Relaxed crystal structures

Pt2Ge5 (C2/c), relaxed in LDA:
{"group": "C2/c", "cell": {"a": 13.306, "b": 6.204, "c": 6.131, "beta": 108.31}, "sites": [["Pt", "8f", 0.1178, 0.2436, 0.1074], ["Ge", "4e", 0, 0.9525, 0.25], ["Ge", "8f", 0.0878, 0.3787, 0.4708], ["Ge", "8f", 0.1974, 0.122, 0.7741]]}

Ge32O (C2), no spin, relaxed in r2SCAN:
{"group": "C2", "cell": {"a": 11.429, "b": 16.053, "c": 9.851, "beta": 124.47}, "sites": [["Ge", "4c", 0.0003, 0, 0.3745], ["Ge", "4c", 0.0002, 0.2499, 0.6253], ["Ge", "4c", 0.0013, 0.7497, 0.6264], ["Ge", "4c", 0.0115, 0.4958, 0.3827], ["Ge", "4c", 0.1223, 0.6246, 0.3686], ["Ge", "4c", 0.1232, 0.6246, 0.1217], ["Ge", "4c", 0.123, 0.8739, 0.3738], ["Ge", "4c", 0.1248, 0.3755, 0.1246], ["Ge", "4c", 0.1251, 0.8765, 0.1252], ["Ge", "4c", 0.1325, 0.1254, 0.3891], ["Ge", "4c", 0.1323, 0.372, 0.3795], ["Ge", "4c", 0.1677, 0.1212, 0.1673], ["Ge", "4c", 0.2301, 0.4951, 0.8606], ["Ge", "4c", 0.2471, 0.7519, 0.8745], ["Ge", "4c", 0.2495, 0.0004, 0.8762], ["Ge", "4c", 0.2495, 0.7502, 0.1262], ["O", "2a", 0, 0.086, 0]]}
